Relaxed structures: I41/a BaWO4(001) on Fm-3m LiF(100)

1 cell of BaWO4(001) on 4 of LiF(100), with [010] along [011]; the film is strained by +0.0% and +0.0% in the plane and −0.5% along its normal. The learned potential PET-MAD placed the film on the substrate, for up to three pairs of terminations. DFT then relaxed up to 6 Å on each side of the interface, with the rest of the substrate held and the rest of the film rigid, and the same atoms of each slab alone.

The interface (6 Ba, 36 F, 36 Li, 24 O and 6 W atoms), relaxed in r2SCAN+rVV10:
108
Lattice="5.6093 0 0 0 5.6093 0 0 0 50.4" pbc="T T F"
F 1.407 1.402 7.399
F 4.212 1.402 7.399
F 1.407 4.207 7.399
F 4.212 4.207 7.399
Li 0.002 2.803 7.481
Li 2.806 2.803 7.481
Li 0.002 5.607 7.481
Li 2.806 5.607 7.481
F 0.003 0 9.426
F 2.807 0 9.426
Li 1.407 1.404 9.415
Li 4.211 1.404 9.415
F 0.003 2.804 9.426
F 2.807 2.804 9.426
Li 1.407 4.209 9.415
Li 4.211 4.209 9.415
Li 0 0 11.415
Li 2.805 0 11.415
F 1.402 1.402 11.415
F 4.207 1.402 11.415
Li 0 2.805 11.415
Li 2.805 2.805 11.415
F 1.402 4.207 11.415
F 4.207 4.207 11.415
F 0 0 13.398
F 2.805 0 13.398
Li 1.402 1.402 13.398
Li 4.207 1.402 13.398
F 0 2.805 13.398
F 2.805 2.805 13.398
Li 1.402 4.207 13.398
Li 4.207 4.207 13.398
Li 0 0 15.381
Li 2.805 0 15.381
F 1.402 1.402 15.381
F 4.207 1.402 15.381
Li 0 2.805 15.381
Li 2.805 2.805 15.381
F 1.402 4.207 15.381
F 4.207 4.207 15.381
F 0 0 17.364
F 2.805 0 17.364
Li 1.402 1.402 17.364
Li 4.207 1.402 17.364
F 0 2.805 17.364
F 2.805 2.805 17.364
Li 1.402 4.207 17.364
Li 4.207 4.207 17.364
F 1.401 1.403 19.338
Li 2.801 2.807 19.347
Li 0.002 5.608 19.348
F 4.206 1.403 19.359
Li 0.002 2.807 19.363
F 1.401 4.208 19.354
F 4.206 4.208 19.364
Li 2.801 5.608 19.363
F 0.028 0.019 21.344
Li 1.401 1.404 21.279
F 2.774 2.79 21.344
Li 4.205 4.209 21.332
F 2.775 0.018 21.353
Li 4.205 1.404 21.367
F 0.026 2.79 21.354
Li 1.401 4.209 21.391
Li 2.834 2.824 23.248
F 4.204 4.21 23.216
Li 5.576 5.595 23.249
F 4.205 1.405 23.297
F 1.4 4.209 23.42
Li 5.522 2.849 23.514
Li 2.886 5.571 23.518
F 1.399 1.406 23.736
O 4.998 3.023 25.595
O 3.403 5.405 25.593
Ba 1.401 1.416 26.446
W 4.204 4.217 26.63
O 5.503 5.056 27.547
O 2.907 3.382 27.556
O 2.955 0.621 28.595
O 5.454 2.213 28.594
W 4.203 1.419 29.595
Ba 1.397 4.223 29.627
O 4.997 0.181 30.606
O 3.408 2.658 30.605
O 2.19 0.178 31.706
O 0.602 2.658 31.705
W 1.395 1.418 32.716
Ba 4.201 4.222 32.717
O 0.156 0.623 33.729
O 2.633 2.214 33.727
O 0.157 3.426 34.832
O 2.636 5.018 34.829
Ba 4.2 1.418 35.842
W 1.397 4.223 35.842
O 2.193 2.986 36.854
O 0.604 5.463 36.853
O 4.995 2.983 37.955
O 3.406 5.462 37.953
Ba 1.397 1.419 38.952
W 4.199 4.222 38.96
O 2.937 3.445 39.956
O 5.462 5.003 39.953
O 2.893 0.589 41.056
O 5.506 2.25 41.056
W 4.199 1.42 41.984
Ba 1.395 4.226 42.089
O 5 0.216 42.997
O 3.397 2.624 42.996

The strained slab of I41/a BaWO4(001) alone (6 Ba, 24 O and 6 W atoms), relaxed in r2SCAN+rVV10:
36
Lattice="5.6093 0 0 0 5.6093 0 0 0 30.72" pbc="T T F"
O 5.001 3.035 6.659
O 3.404 5.427 6.659
Ba 1.396 1.424 7.559
W 4.201 4.23 7.681
O 2.898 3.393 8.611
O 5.502 5.066 8.614
O 2.941 0.64 9.679
O 5.46 2.21 9.677
W 4.202 1.425 10.676
Ba 1.397 4.229 10.698
O 4.997 0.187 11.686
O 3.408 2.664 11.685
O 2.19 0.184 12.786
O 0.601 2.663 12.785
W 1.394 1.423 13.797
Ba 4.201 4.228 13.797
O 0.155 0.628 14.809
O 2.633 2.219 14.807
O 0.157 3.432 15.912
O 2.635 5.024 15.909
Ba 4.2 1.423 16.922
W 1.397 4.229 16.922
O 2.192 2.991 17.934
O 0.603 5.468 17.933
O 4.994 2.988 19.035
O 3.406 5.468 19.033
Ba 1.397 1.425 20.032
W 4.199 4.228 20.04
O 2.937 3.45 21.036
O 5.461 5.009 21.033
O 2.892 0.595 22.136
O 5.506 2.256 22.136
W 4.199 1.425 23.064
Ba 1.395 4.232 23.169
O 5 0.222 24.077
O 3.397 2.629 24.076
